Relaxed structures: P-6m2 MoC(10-11) on P4/nmm SnO(001)

5 cells of MoC(10-11) on 4 of SnO(001), with [10-1-2] along [100]; the film is strained by +4.4% and +0.4% in the plane and −1.3% along its normal. The learned potential PET-MAD placed the film on the substrate, for up to three pairs of terminations. DFT then relaxed up to 6 Å on each side of the interface, with the rest of the substrate held and the rest of the film rigid, and the same atoms of each slab alone.

The interface (35 C, 35 Mo, 40 O and 40 Sn atoms), relaxed in r2SCAN+rVV10:
150
Lattice="-7.5945 0 0 -3.7972 -7.5945 0 0 0 50.4" pbc="T T F"
Sn -7.599 -5.693 7.495
Sn -3.802 -5.693 7.495
Sn -7.599 -1.896 7.495
Sn -3.802 -1.896 7.495
O -7.6 -7.591 8.656
O -3.803 -7.591 8.656
O -9.499 -5.693 8.657
O -5.702 -5.693 8.657
O -7.6 -3.794 8.656
O -3.803 -3.794 8.656
O -5.702 -1.895 8.657
O -1.905 -1.895 8.657
Sn -9.497 -7.591 9.809
Sn -5.7 -7.591 9.809
Sn -5.7 -3.794 9.809
Sn -1.903 -3.794 9.809
Sn -7.594 -5.696 12.4
Sn -3.797 -5.696 12.4
Sn -7.594 -1.899 12.4
Sn -3.797 -1.899 12.4
O -9.493 -5.696 13.552
O -5.696 -5.696 13.552
O -7.594 -3.797 13.552
O -3.797 -3.797 13.552
O -5.696 -1.899 13.552
O -1.899 -1.899 13.552
O -3.797 0 13.552
O 0 0 13.552
Sn -5.696 -3.797 14.704
Sn -1.899 -3.797 14.704
Sn -5.696 0 14.704
Sn -1.899 0 14.704
Sn -7.594 -5.696 17.171
Sn -3.797 -5.696 17.171
Sn -7.594 -1.899 17.171
Sn -3.797 -1.899 17.171
O -9.493 -5.696 18.323
O -5.696 -5.696 18.323
O -7.594 -3.797 18.323
O -3.797 -3.797 18.323
O -5.696 -1.899 18.323
O -1.899 -1.899 18.323
O -3.797 0 18.323
O 0 0 18.323
Sn -5.696 -3.797 19.474
Sn -1.899 -3.797 19.474
Sn -5.696 0 19.474
Sn -1.899 0 19.474
Sn -7.594 -5.696 21.942
Sn -3.797 -5.696 21.942
Sn -7.594 -1.899 21.942
Sn -3.797 -1.899 21.942
O -9.493 -5.696 23.093
O -5.696 -5.696 23.093
O -7.594 -3.797 23.093
O -3.797 -3.797 23.093
O -5.696 -1.899 23.093
O -1.899 -1.899 23.093
O -3.797 0 23.093
O 0 0 23.093
Sn -5.696 -3.797 24.245
Sn -1.899 -3.797 24.245
Sn -5.696 0 24.245
Sn -1.899 0 24.245
Sn -7.593 -5.712 26.712
Sn -3.752 -5.706 26.719
Sn -7.62 -1.917 26.749
Sn -3.726 -1.922 26.754
O -5.672 -1.953 27.744
O -5.671 -5.646 27.763
O -9.463 -5.764 27.916
O -7.638 -3.824 27.901
O -3.712 -3.82 27.935
O -3.759 -0.017 27.902
O -0.003 -0.003 27.897
O -1.869 -1.901 28.049
Sn -5.649 -7.537 29.035
Sn -5.653 -3.809 28.984
Sn -5.649 -0.056 29.013
Sn -9.437 -3.861 29.073
Mo -5.996 -6.761 31.678
Mo -9.832 -5.254 31.668
Mo -5.972 -3.726 31.691
Mo -2.23 -2.174 31.696
Mo -5.999 -0.69 31.68
C -7.59 -5.253 31.945
C -7.597 -2.202 31.933
C -3.784 -6.764 31.971
C -3.791 -3.722 31.97
C -3.788 -0.686 31.974
Mo -8.107 -6.755 33.439
Mo -8.106 -3.727 33.422
Mo -0.509 -0.691 33.443
Mo -4.312 -5.249 33.455
Mo -4.318 -2.203 33.456
C -5.944 -6.757 33.79
C -9.735 -5.244 33.752
C -5.95 -3.725 33.804
C -2.141 -2.204 33.751
C -5.946 -0.694 33.793
Mo -10.247 -6.77 35.316
Mo -6.452 -5.24 35.32
Mo -2.654 -3.727 35.308
Mo -6.451 -2.21 35.321
Mo -2.654 -0.679 35.315
C -8.056 -6.767 35.63
C -4.251 -5.247 35.632
C -8.063 -3.729 35.627
C -4.252 -2.211 35.633
C -0.463 -0.689 35.632
Mo -4.775 -6.766 37.163
Mo -8.572 -5.247 37.163
Mo -4.775 -3.728 37.163
Mo -8.573 -2.21 37.163
Mo -4.775 -0.691 37.163
C -10.187 -6.763 37.483
C -6.39 -5.244 37.483
C -2.593 -3.725 37.483
C -6.39 -2.206 37.483
C -2.593 -0.687 37.483
Mo -6.877 -6.766 39.006
Mo -3.08 -5.247 39.006
Mo -6.878 -3.728 39.006
Mo -3.08 -2.209 39.006
Mo -6.878 -0.69 39.006
C -4.681 -6.764 39.325
C -8.478 -5.245 39.325
C -4.681 -3.727 39.325
C -8.478 -2.208 39.325
C -4.681 -0.689 39.325
Mo -8.986 -6.765 40.875
Mo -5.188 -5.246 40.875
Mo -8.986 -3.727 40.875
Mo -5.188 -2.208 40.875
Mo -1.391 -0.69 40.875
C -6.817 -6.764 41.161
C -3.02 -5.245 41.161
C -6.817 -3.726 41.161
C -3.02 -2.207 41.161
C -6.817 -0.688 41.161
Mo -3.563 -6.764 42.707
Mo -7.361 -5.245 42.707
Mo -3.563 -3.727 42.707
Mo -7.361 -2.208 42.707
Mo -3.563 -0.689 42.707
C -8.857 -6.762 42.945
C -5.059 -5.243 42.945
C -8.857 -3.724 42.945
C -5.059 -2.205 42.945
C -1.262 -0.686 42.945

The strained slab of P-6m2 MoC(10-11) alone (35 C and 35 Mo atoms), relaxed in r2SCAN+rVV10:
70
Lattice="-7.5945 0 0 -3.7972 -7.5945 0 0 0 25.6" pbc="T T F"
Mo -5.961 -6.768 7.162
Mo -9.758 -5.249 7.162
Mo -5.961 -3.73 7.162
Mo -2.164 -2.211 7.162
Mo -5.961 -0.692 7.162
C -3.721 -6.77 7.39
C -7.518 -5.251 7.389
C -3.721 -3.732 7.39
C -7.518 -2.213 7.389
C -3.721 -0.694 7.39
Mo -8.061 -6.771 8.91
Mo -4.263 -5.252 8.91
Mo -8.061 -3.733 8.91
Mo -4.264 -2.214 8.91
Mo -0.466 -0.696 8.91
C -5.886 -6.771 9.22
C -9.683 -5.252 9.22
C -5.886 -3.733 9.221
C -2.088 -2.214 9.22
C -5.886 -0.695 9.22
Mo -10.198 -6.772 10.766
Mo -6.401 -5.253 10.766
Mo -2.603 -3.734 10.766
Mo -6.401 -2.215 10.767
Mo -2.603 -0.696 10.766
C -8.007 -6.774 11.087
C -4.209 -5.255 11.087
C -8.007 -3.736 11.087
C -4.209 -2.217 11.087
C -0.412 -0.699 11.087
Mo -4.727 -6.775 12.617
Mo -8.524 -5.256 12.617
Mo -4.727 -3.737 12.617
Mo -8.524 -2.218 12.617
Mo -4.727 -0.699 12.617
C -10.139 -6.771 12.937
C -6.342 -5.252 12.937
C -2.544 -3.733 12.937
C -6.342 -2.214 12.937
C -2.545 -0.695 12.937
Mo -6.829 -6.774 14.46
Mo -3.032 -5.255 14.46
Mo -6.829 -3.736 14.46
Mo -3.032 -2.218 14.46
Mo -6.829 -0.699 14.46
C -4.633 -6.773 14.779
C -8.43 -5.254 14.779
C -4.633 -3.735 14.779
C -8.43 -2.216 14.779
C -4.633 -0.697 14.779
Mo -8.937 -6.774 16.33
Mo -5.14 -5.255 16.33
Mo -8.937 -3.736 16.33
Mo -5.14 -2.217 16.33
Mo -1.343 -0.698 16.33
C -6.769 -6.772 16.615
C -2.972 -5.253 16.615
C -6.769 -3.734 16.615
C -2.972 -2.215 16.615
C -6.769 -0.697 16.615
Mo -3.515 -6.773 18.161
Mo -7.312 -5.254 18.161
Mo -3.515 -3.735 18.161
Mo -7.312 -2.216 18.161
Mo -3.515 -0.697 18.161
C -8.808 -6.77 18.399
C -5.011 -5.251 18.399
C -8.808 -3.732 18.399
C -5.011 -2.214 18.399
C -1.214 -0.695 18.399
